Relaxed structures from a DFT study of an N vacancy near the interface of Si3N4 on Si(001)

They can include metastable forms and reference structures, such as a clean host or a free molecule. Learned potentials proposed many of the starting structures, and made any amorphous part.

A reaction's end (H19N71Si163, charge +2), relaxed in r2SCAN:
253
Lattice="11.5491 0 0 0 11.5491 0 0.5542 0.4135 28.1478" pbc="T T T"
N 6.855 3.518 0.021
N 11.398 5.011 0.06
Si 6.576 8.94 0.07
N 6.569 10.63 0.131
H 0.104 5.976 0.24
N 4.037 3.931 0.463
N 4.165 0.215 0.574
Si 9.722 0.446 0.812
Si 9.933 4.535 0.97
Si 9.722 8.447 0.994
Si 2.477 3.461 1.141
Si 5.641 3.796 1.214
Si 2.556 11.519 1.243
Si 2.809 7.731 1.321
Si 5.653 11.413 1.421
Si 5.205 7.83 1.55
Si 9.972 2.366 2.219
Si 2.119 5.671 2.335
Si 9.767 6.371 2.37
Si 5.882 5.806 2.507
Si 9.624 10.2 2.489
Si 5.992 1.921 2.579
Si 2.16 9.64 2.576
Si 2.264 1.811 2.702
Si 5.713 9.677 2.934
Si 8.035 2.176 3.721
Si 0.181 6.065 3.696
Si 0.201 2.162 3.788
Si 7.868 6.058 3.768
Si 0.095 9.896 3.765
Si 3.959 5.783 3.881
Si 7.818 9.86 3.956
Si 4.142 1.947 4.051
Si 3.833 9.746 4.219
Si 0.176 4.126 5.107
Si 7.921 4.093 5.114
Si 0.157 7.94 5.135
Si 0.158 0.24 5.187
Si 7.886 0.289 5.217
Si 7.845 7.897 5.237
Si 4.037 3.944 5.297
Si 3.941 7.712 5.313
Si 3.994 0.139 5.484
Si 9.818 4.085 6.512
Si 9.799 7.883 6.548
Si 9.801 0.206 6.588
Si 2.054 4.056 6.559
Si 6.01 4.056 6.554
Si 2.01 7.869 6.605
Si 5.921 7.861 6.592
Si 2.003 0.228 6.678
Si 6.002 0.214 6.669
Si 9.8 2.176 7.904
Si 9.797 5.978 7.932
Si 9.794 9.802 7.935
Si 2.026 2.178 7.975
Si 5.963 2.172 7.967
Si 2.042 5.959 7.954
Si 5.955 5.958 7.953
Si 2.054 9.796 7.96
Si 5.959 9.789 7.956
Si 3.994 2.186 9.28
Si 7.895 2.18 9.298
Si 11.672 2.183 9.335
Si 3.996 5.994 9.28
Si 7.869 5.985 9.309
Si 11.696 5.969 9.327
Si 4.006 9.816 9.286
Si 7.87 9.792 9.318
Si 11.702 9.787 9.333
Si 4.002 0.222 10.583
Si 7.875 0.227 10.6
Si 11.7 0.214 10.614
Si 3.986 4.101 10.663
Si 7.864 4.09 10.696
Si 11.695 4.095 10.724
Si 4.001 7.897 10.68
Si 7.85 7.882 10.71
Si 11.707 7.865 10.723
Si 2.087 0.247 11.943
Si 5.928 0.268 11.917
Si 5.901 4.111 12.025
Si 9.787 11.717 11.961
Si 2.093 4.122 12.067
Si 9.776 4.103 12.071
Si 2.099 7.902 12.093
Si 5.903 7.912 12.08
Si 9.77 7.855 12.071
Si 9.792 2.101 13.27
Si 2.133 2.152 13.332
Si 5.863 2.161 13.32
Si 2.049 9.914 13.332
Si 5.947 9.942 13.302
Si 9.771 9.81 13.351
Si 2.123 5.991 13.54
Si 5.904 5.974 13.484
Si 9.745 5.981 13.522
Si 7.84 2.038 14.531
Si 11.731 2.063 14.591
Si 3.998 10.113 14.601
Si 7.847 9.787 14.687
Si 11.684 9.841 14.719
Si 3.986 2.247 14.795
Si 7.791 5.899 14.897
Si 11.708 6.036 14.864
Si 4.051 6.049 14.988
Si 4.133 8.27 15.946
Si 11.559 0.239 16.047
Si 7.858 3.783 16.042
Si 11.62 3.925 15.987
Si 7.823 11.755 15.955
Si 7.75 7.906 16.142
Si 3.933 0.373 16.198
Si 11.807 8.005 16.211
Si 4.119 4.002 16.44
H 9.6 9.807 17.178
Si 9.776 3.199 17.266
Si 9.723 8.311 17.298
Si 2.346 8.586 17.347
Si 9.647 0.726 17.361
Si 1.907 4.095 17.373
Si 5.981 11.733 17.392
Si 5.891 8.562 17.469
Si 1.844 11.743 17.484
Si 6.201 3.258 17.642
N 2.095 10.146 18.214
N 6.029 10.166 18.194
N 6.261 1.589 18.444
N 2.749 7.372 18.538
N 5.639 7.393 18.733
N 9.788 4.054 18.833
H 6.394 6.718 18.829
N 1.348 4.567 18.924
H 11.582 7.163 18.917
H 6.762 10.13 18.914
N 6.657 4.356 18.952
N 4.026 5.083 19.437
Si 4.182 6.822 19.407
N 11.113 9.87 19.443
Si 9.885 11.124 19.493
Si 1.354 7.299 19.562
Si 9.801 8.666 19.608
Si 8.23 4.079 19.671
Si 11.307 4.232 19.699
Si 1.227 10.05 19.707
Si 0.604 1.227 19.985
N 8.717 10.009 20.123
Si 6.434 1.68 20.208
Si 5.383 4.288 20.196
H 2.625 11.789 20.219
Si 2.5 4.888 20.289
N 0.46 2.841 20.502
N 10.63 0.648 20.569
N 7.843 2.613 20.589
N 1.648 8.71 20.56
N 5.12 2.688 20.709
N 1.773 11.521 20.733
N 1.746 6.308 20.845
H 10.069 1.405 20.976
N 9.321 7.716 20.988
H 6.147 8.654 21.035
H 3.994 10.095 20.976
N 8.424 5.028 21.096
N 10.986 5.007 21.233
N 4.157 7.155 21.183
N 6.027 0.536 21.494
H 6.548 5.774 21.609
Si 2.582 7.697 21.56
Si 8.367 9.158 21.626
N 5.801 5.092 21.662
Si 9.633 6.116 21.696
N 3.115 4.333 21.805
N 6.643 9.171 21.761
Si 11.279 3.425 21.978
Si 8.329 3.557 21.983
N 4.044 10.357 21.958
Si 4.946 1.776 22.174
Si 4.313 5.691 22.223
N 9.813 2.719 22.343
Si 5.766 10.548 22.317
N 3.225 1.527 22.38
Si 2.765 11.423 22.414
H 11.607 8.783 22.56
Si 2.546 3.07 22.839
H 11.035 11.514 22.816
N 0.853 2.967 23.143
N 11.325 7.946 23.057
N 2.425 8.068 23.138
N 8.986 9.496 23.241
N 9.332 6.374 23.425
N 8.036 3.77 23.687
N 8.25 0.909 23.849
N 5.479 2.014 23.823
N 10.914 11.468 23.827
Si 9.137 2.374 23.888
N 4.239 5.921 23.914
Si 9.841 8.046 23.858
N 2.121 10.796 23.883
Si 1.117 7.4 23.95
N 6.089 10.8 24.019
N 1.381 5.755 24.058
H 4.484 7.905 24.236
Si 9.245 11.04 24.195
N 3.098 3.5 24.372
Si 2.698 9.186 24.387
Si 6.623 0.86 24.465
H 0.623 5.242 24.504
Si 8.416 5.286 24.484
Si 2.844 5.18 24.743
N 4.337 8.787 24.718
Si 12.019 2.722 24.801
Si 0.795 11.516 24.82
N 7.069 6.268 24.878
N 10.318 2.488 25.037
Si 5.519 5.618 25.023
Si 4.489 2.772 25.08
Si 5.595 9.741 25.311
N 1.416 8.389 25.357
N 1.313 1.466 25.52
N 10.113 8.369 25.574
N 5.251 4.119 25.79
N 11.978 4.068 25.855
N 8.821 10.811 25.863
N 9.131 4.833 26.008
N 6.599 0.996 26.197
Si 10.343 3.689 26.235
N 11.896 10.682 26.179
N 3.939 1.705 26.308
N 7.001 8.817 26.281
Si 11.675 9.003 26.301
Si 6.794 7.054 26.443
Si 8.831 9.2 26.373
N 2.827 5.328 26.473
N 4.764 10.563 26.521
N 5.216 6.499 26.561
Si 2.32 1.701 26.942
Si 5.054 0.616 27.008
H 4.093 10.007 27.037
Si 8.023 11.923 27.045
Si 1.426 4.559 27.139
Si 4.452 5.052 27.071
H 10.339 3.221 27.618
Si 8.597 5.05 27.679
N 7.825 6.561 27.675
N 9.065 1.32 27.888
N 2.067 3.171 27.921
Si 12.011 11.055 27.859
H 2.996 8.336 28.034
N 2.049 11.872 27.995
H 7.741 2.962 28.119
H 8.404 7.289 28.082
N 8.853 8.986 28.079
N 11.618 9.219 28.059

A reaction's end (H19N71Si163, charge +2), relaxed in r2SCAN:
253
Lattice="11.5491 0 0 0 11.5491 0 0.5542 0.4135 28.1478" pbc="T T T"
N 6.844 3.525 0.019
N 11.387 5.018 0.073
Si 6.563 8.949 0.06
N 6.553 10.638 0.121
H 0.095 5.982 0.252
N 4.027 3.931 0.466
N 4.159 0.221 0.575
Si 9.711 0.446 0.805
Si 9.92 4.546 0.981
Si 9.711 8.451 0.986
Si 2.47 3.46 1.148
Si 5.632 3.797 1.214
Si 2.554 11.52 1.248
Si 2.813 7.73 1.325
Si 5.648 11.418 1.417
Si 5.207 7.833 1.552
Si 9.97 2.364 2.218
Si 2.122 5.67 2.34
Si 9.765 6.38 2.377
Si 5.884 5.808 2.507
Si 9.626 10.2 2.486
Si 5.994 1.922 2.578
Si 2.166 9.639 2.581
Si 2.269 1.809 2.71
Si 5.719 9.681 2.932
Si 8.039 2.17 3.721
Si 0.185 6.064 3.697
Si 0.204 2.156 3.786
Si 7.871 6.054 3.771
Si 0.101 9.892 3.763
Si 3.965 5.779 3.885
Si 7.825 9.855 3.957
Si 4.151 1.942 4.056
Si 3.843 9.742 4.222
Si 0.19 4.12 5.104
Si 7.935 4.087 5.114
Si 0.171 7.937 5.136
Si 0.171 0.234 5.186
Si 7.899 0.282 5.22
Si 7.858 7.893 5.239
Si 4.054 3.94 5.302
Si 3.956 7.707 5.317
Si 4.011 0.133 5.489
Si 9.837 4.073 6.507
Si 9.816 7.874 6.546
Si 9.818 0.197 6.588
Si 2.07 4.047 6.558
Si 6.03 4.049 6.56
Si 2.027 7.861 6.607
Si 5.938 7.853 6.597
Si 2.019 0.218 6.679
Si 6.02 0.204 6.675
Si 9.825 2.167 7.903
Si 9.827 5.964 7.924
Si 9.82 9.791 7.935
Si 2.049 2.168 7.976
Si 5.988 2.162 7.973
Si 2.066 5.949 7.954
Si 5.983 5.951 7.959
Si 2.078 9.786 7.963
Si 5.984 9.777 7.963
Si 4.019 2.174 9.282
Si 7.927 2.169 9.301
Si 11.697 2.171 9.336
Si 4.021 5.978 9.28
Si 7.911 5.97 9.305
Si 11.722 5.952 9.327
Si 4.032 9.8 9.29
Si 7.903 9.775 9.32
Si 11.728 9.772 9.337
Si 4.033 0.208 10.583
Si 7.912 0.212 10.597
Si 11.73 0.2 10.614
Si 4.014 4.087 10.667
Si 7.899 4.082 10.698
Si 11.727 4.081 10.728
Si 11.743 7.846 10.725
Si 4.036 7.878 10.681
Si 7.909 7.861 10.71
Si 2.119 0.235 11.942
Si 5.968 0.25 11.908
Si 5.936 4.099 12.022
Si 9.823 11.708 11.965
Si 2.124 4.106 12.076
Si 9.812 4.096 12.077
Si 9.826 7.834 12.097
Si 2.133 7.863 12.094
Si 5.961 7.859 12.054
Si 6.042 9.887 13.243
Si 2.163 2.132 13.339
Si 5.903 2.147 13.308
Si 9.822 2.091 13.27
Si 2.099 9.889 13.31
Si 9.83 9.808 13.368
Si 5.929 5.95 13.499
Si 2.161 5.966 13.564
Si 9.802 5.961 13.551
Si 7.871 2.038 14.534
Si 4.1 9.996 14.503
Si 11.753 2.09 14.597
Si 7.901 9.766 14.689
Si 11.766 9.826 14.743
Si 4.035 2.242 14.78
Si 7.827 5.875 14.895
Si 11.759 5.988 14.913
Si 4.084 5.99 15.025
Si 7.89 11.746 15.949
Si 4.117 0.262 16.029
Si 4.154 8.235 15.954
Si 11.605 0.269 16.058
Si 7.873 3.772 16.061
Si 11.701 3.9 16.057
Si 7.777 7.882 16.137
Si 11.844 7.988 16.227
Si 4.089 3.962 16.476
Si 2.086 11.521 17.131
H 9.626 9.796 17.177
Si 9.8 3.21 17.272
Si 9.75 8.298 17.289
Si 9.687 0.746 17.379
Si 2.37 8.588 17.377
Si 6.063 11.703 17.4
Si 1.93 3.664 17.548
Si 5.919 8.537 17.471
Si 6.191 3.25 17.641
H 2.016 2.126 17.893
N 6.067 10.14 18.19
N 2.079 10.197 18.241
N 6.273 1.568 18.45
N 2.772 7.379 18.547
N 5.659 7.376 18.739
H 6.404 6.69 18.832
N 9.784 4.021 18.865
H 11.589 7.184 18.903
H 6.782 10.086 18.931
N 6.653 4.336 18.965
N 1.332 4.494 19.005
N 4.018 5.09 19.447
Si 4.196 6.821 19.417
N 11.057 9.915 19.49
Si 9.782 11.097 19.483
Si 1.357 7.32 19.551
Si 9.778 8.65 19.596
Si 8.222 4.064 19.693
Si 11.3 4.193 19.738
Si 1.176 10.136 19.773
N 8.623 9.947 20.048
Si 6.406 1.679 20.22
Si 5.367 4.29 20.201
Si 2.48 4.911 20.291
N 1.645 8.744 20.523
N 7.826 2.607 20.634
N 11.902 2.782 20.616
N 10.238 0.659 20.693
N 5.099 2.693 20.708
Si 11.821 1.152 20.776
H 9.593 1.446 20.835
N 1.747 6.346 20.844
H 3.997 10.301 20.848
N 1.442 11.492 20.917
N 9.29 7.718 20.983
N 8.399 5.038 21.105
H 6.081 8.629 21.06
N 10.974 5.045 21.242
N 4.162 7.168 21.186
N 5.984 0.535 21.491
Si 2.59 7.746 21.535
H 6.511 5.791 21.613
Si 8.309 9.152 21.601
N 5.78 5.092 21.674
Si 9.607 6.132 21.7
N 3.082 4.355 21.817
N 6.587 9.172 21.76
N 3.97 10.384 21.866
Si 8.261 3.597 22.029
Si 11.223 3.524 22.061
Si 4.888 1.772 22.162
Si 4.286 5.7 22.228
Si 5.694 10.549 22.302
Si 2.668 11.444 22.309
N 3.166 1.547 22.357
N 9.767 2.824 22.421
H 11.588 8.732 22.475
Si 2.516 3.085 22.842
H 11.084 11.163 22.872
N 11.301 7.94 23.036
N 2.403 8.08 23.119
N 0.816 2.972 23.173
N 8.967 9.518 23.205
N 9.299 6.387 23.427
N 7.953 3.792 23.737
N 8.219 0.93 23.845
N 5.433 2.014 23.812
Si 9.819 8.065 23.839
N 2.104 10.812 23.846
N 10.902 11.454 23.826
Si 9.081 2.408 23.933
N 4.214 5.934 23.921
Si 1.099 7.406 23.929
N 6.045 10.806 24.002
N 1.353 5.76 24.071
H 4.446 7.902 24.247
Si 9.215 11.059 24.178
Si 6.584 0.865 24.449
N 3.072 3.509 24.376
Si 2.669 9.21 24.359
Si 8.384 5.311 24.502
H 0.6 5.266 24.552
Si 2.821 5.188 24.749
N 4.308 8.803 24.697
Si 11.983 2.718 24.832
Si 0.8 11.512 24.817
N 7.041 6.295 24.888
Si 5.495 5.629 25.028
N 10.279 2.477 25.075
Si 4.463 2.779 25.077
N 1.394 8.398 25.333
Si 5.563 9.751 25.302
N 1.293 1.467 25.53
N 10.094 8.389 25.554
N 5.229 4.127 25.789
N 8.797 10.823 25.848
N 11.949 4.068 25.876
N 9.116 4.857 26.017
N 6.575 1.001 26.185
N 11.908 10.684 26.182
N 3.92 1.714 26.313
Si 10.312 3.698 26.257
N 6.979 8.83 26.281
Si 11.663 9.009 26.289
Si 8.814 9.213 26.361
N 2.806 5.33 26.48
Si 6.766 7.069 26.453
N 4.74 10.57 26.519
N 5.19 6.507 26.57
Si 5.036 0.622 27.006
Si 2.305 1.704 26.952
H 4.059 10.018 27.025
Si 8.003 11.931 27.033
Si 4.434 5.054 27.075
Si 1.409 4.562 27.153
H 10.296 3.238 27.641
Si 8.581 5.069 27.69
N 7.799 6.574 27.684
N 9.05 1.319 27.885
N 2.05 3.173 27.933
Si 12.006 11.053 27.86
H 2.992 8.334 28.041
N 2.04 11.875 28.006
H 7.732 2.97 28.114
H 8.383 7.303 28.083
N 8.842 8.997 28.068
N 11.606 9.216 28.051

A reaction's end (H19N71Si163, charge +2), relaxed in r2SCAN:
253
Lattice="11.5491 0 0 0 11.5491 0 0.5542 0.4135 28.1478" pbc="T T T"
N 6.835 3.527 0.019
N 11.377 5.022 0.077
Si 6.556 8.952 0.06
N 6.542 10.639 0.113
H 0.094 5.98 0.272
N 4.022 3.929 0.47
N 4.152 0.214 0.572
Si 9.703 0.441 0.803
Si 9.913 4.546 0.99
Si 9.704 8.446 0.983
Si 2.465 3.461 1.157
Si 5.628 3.797 1.22
Si 2.811 7.73 1.325
Si 2.549 11.515 1.252
Si 5.643 11.418 1.415
Si 5.205 7.832 1.552
Si 9.966 2.359 2.218
Si 2.121 5.67 2.342
Si 9.76 6.381 2.381
Si 5.883 5.807 2.509
Si 9.623 10.196 2.483
Si 5.992 1.92 2.579
Si 2.166 9.636 2.584
Si 2.268 1.804 2.712
Si 5.72 9.681 2.93
Si 8.037 2.165 3.723
Si 0.184 6.063 3.697
Si 0.202 2.152 3.787
Si 7.868 6.051 3.775
Si 0.099 9.891 3.763
Si 3.965 5.776 3.886
Si 7.825 9.852 3.957
Si 4.15 1.937 4.058
Si 3.846 9.739 4.222
Si 0.192 4.117 5.102
Si 7.937 4.083 5.114
Si 0.175 7.934 5.134
Si 0.173 0.231 5.189
Si 7.902 0.278 5.223
Si 7.86 7.89 5.24
Si 4.057 3.935 5.3
Si 3.96 7.705 5.316
Si 4.016 0.129 5.493
Si 9.842 4.071 6.505
Si 9.822 7.87 6.543
Si 9.822 0.193 6.592
Si 2.073 4.044 6.556
Si 6.032 4.044 6.556
Si 5.941 7.849 6.596
Si 2.031 7.858 6.605
Si 2.023 0.214 6.681
Si 6.026 0.2 6.681
Si 9.833 2.167 7.903
Si 9.835 5.961 7.922
Si 9.829 9.783 7.934
Si 2.056 2.167 7.976
Si 5.997 2.163 7.974
Si 2.073 5.946 7.951
Si 5.988 5.945 7.955
Si 2.086 9.78 7.963
Si 5.993 9.769 7.966
Si 4.028 2.174 9.281
Si 7.936 2.173 9.303
Si 11.706 2.17 9.337
Si 4.029 5.976 9.277
Si 7.916 5.967 9.296
Si 11.731 5.951 9.325
Si 0.188 9.765 9.336
Si 4.04 9.795 9.29
Si 7.916 9.76 9.32
Si 4.044 0.206 10.577
Si 7.929 0.204 10.579
Si 11.743 0.196 10.609
Si 4.025 4.088 10.668
Si 7.915 4.091 10.7
Si 11.741 4.082 10.728
Si 7.921 7.842 10.713
Si 11.756 7.839 10.728
Si 4.047 7.872 10.683
Si 2.131 0.231 11.937
Si 5.989 0.239 11.887
Si 5.949 4.108 12.02
Si 9.831 11.698 11.951
Si 2.137 4.106 12.08
Si 9.83 4.102 12.083
Si 9.837 7.818 12.099
Si 2.146 7.865 12.098
Si 5.972 7.857 12.058
Si 9.833 2.086 13.249
Si 6.046 9.889 13.239
Si 2.174 2.129 13.333
Si 5.937 2.139 13.273
Si 9.84 9.795 13.349
Si 2.113 9.888 13.311
Si 5.938 5.953 13.515
Si 2.181 5.967 13.572
Si 9.844 5.955 13.583
Si 7.891 2.034 14.519
Si 4.114 10.026 14.507
Si 11.751 2.07 14.58
Si 4.082 2.21 14.732
Si 7.912 9.771 14.674
Si 11.757 9.842 14.712
Si 7.849 5.877 14.897
Si 11.816 5.993 14.97
Si 4.087 6.003 15.05
Si 7.905 11.747 15.939
Si 11.676 0.239 16.039
Si 4.097 0.274 16.039
Si 7.917 3.769 16.05
Si 4.159 8.277 15.968
Si 11.772 3.856 16.08
Si 7.793 7.889 16.13
Si 0.34 8.05 16.239
Si 4.144 3.902 16.434
H 9.616 9.799 17.201
Si 2.1 0.328 17.285
Si 9.733 0.722 17.339
Si 9.839 3.175 17.253
Si 9.773 8.301 17.269
Si 2.053 3.202 17.408
Si 2.403 8.79 17.407
Si 6.062 11.719 17.374
Si 5.941 8.562 17.465
Si 6.228 3.24 17.624
N 6.082 10.163 18.18
N 2.103 10.384 18.322
N 6.287 1.575 18.447
N 2.825 7.483 18.516
H 11.647 7.088 18.755
N 5.697 7.424 18.766
N 9.782 3.989 18.862
H 6.444 6.742 18.864
H 6.817 10.111 18.901
N 6.673 4.338 18.954
N 1.477 4.035 19.114
N 4.058 5.132 19.417
Si 4.218 6.873 19.403
Si 1.375 7.355 19.444
Si 9.731 11.079 19.448
N 11.032 9.924 19.496
H 1.566 3.111 19.57
Si 9.769 8.634 19.577
Si 8.22 4.052 19.699
Si 11.228 4.086 19.798
Si 1.149 10.174 19.786
N 8.582 9.9 19.996
Si 6.391 1.687 20.209
Si 5.394 4.317 20.185
Si 2.57 4.913 20.281
N 1.575 8.726 20.492
N 7.815 2.606 20.65
N 10.075 0.585 20.748
N 5.095 2.723 20.703
N 11.769 2.676 20.689
N 1.727 6.311 20.701
H 3.962 10.341 20.832
Si 11.65 1.052 20.926
H 9.431 1.381 20.857
N 9.286 7.708 20.979
H 6.096 8.707 20.971
N 1.341 11.467 21.022
N 8.406 5.028 21.108
N 4.121 7.176 21.181
N 10.976 5.014 21.251
N 5.958 0.547 21.48
Si 2.532 7.723 21.491
H 6.515 5.83 21.609
Si 8.294 9.153 21.577
N 5.786 5.128 21.662
Si 9.599 6.133 21.704
N 6.569 9.187 21.738
N 3.088 4.377 21.823
N 3.939 10.406 21.853
Si 8.239 3.598 22.047
Si 11.194 3.514 22.119
Si 4.874 1.787 22.154
Si 4.295 5.73 22.234
N 3.147 1.566 22.341
Si 5.668 10.557 22.288
Si 2.64 11.457 22.324
H 11.563 8.669 22.409
N 9.737 2.828 22.465
Si 2.51 3.099 22.852
H 11.124 10.977 22.94
N 11.277 7.915 23.022
N 2.365 8.068 23.081
N 0.812 2.986 23.201
N 8.958 9.52 23.186
N 9.28 6.38 23.428
N 8.201 0.933 23.848
N 5.417 2.014 23.808
N 7.917 3.797 23.755
Si 9.799 8.064 23.83
N 10.904 11.454 23.808
N 4.211 5.943 23.927
Si 1.077 7.397 23.921
N 2.101 10.812 23.861
Si 9.047 2.416 23.968
N 6.025 10.804 23.989
N 1.346 5.753 24.071
H 4.435 7.891 24.233
Si 9.204 11.062 24.166
Si 2.653 9.198 24.331
Si 6.564 0.859 24.444
N 3.072 3.517 24.38
Si 8.368 5.313 24.513
H 0.602 5.259 24.568
N 4.291 8.797 24.669
Si 2.817 5.195 24.756
Si 0.798 11.512 24.829
Si 11.971 2.718 24.855
N 7.032 6.303 24.895
Si 5.49 5.633 25.037
N 10.265 2.469 25.094
Si 4.458 2.781 25.083
N 1.378 8.393 25.314
Si 5.543 9.746 25.289
N 1.285 1.466 25.539
N 10.083 8.391 25.541
N 5.222 4.13 25.794
N 8.786 10.822 25.835
N 11.936 4.071 25.889
N 9.106 4.855 26.023
N 6.561 0.996 26.178
N 11.903 10.678 26.186
N 3.912 1.713 26.314
Si 10.3 3.697 26.274
N 6.967 8.833 26.275
Si 11.655 9.004 26.285
Si 8.803 9.215 26.354
N 2.797 5.334 26.486
Si 6.756 7.075 26.461
N 4.722 10.565 26.507
N 5.18 6.511 26.576
Si 5.025 0.614 27.005
Si 2.3 1.703 26.962
H 4.043 10.013 27.016
Si 7.993 11.929 27.027
Si 4.426 5.056 27.083
Si 1.401 4.564 27.163
H 10.288 3.237 27.657
Si 8.572 5.072 27.699
N 7.794 6.578 27.686
N 9.045 1.313 27.875
N 2.046 3.174 27.936
Si 12 11.046 27.865
H 2.991 8.337 28.04
N 11.6 9.204 28.046
N 2.034 11.872 28.01
H 7.723 2.972 28.111
H 8.375 7.306 28.089
N 8.836 9.001 28.061
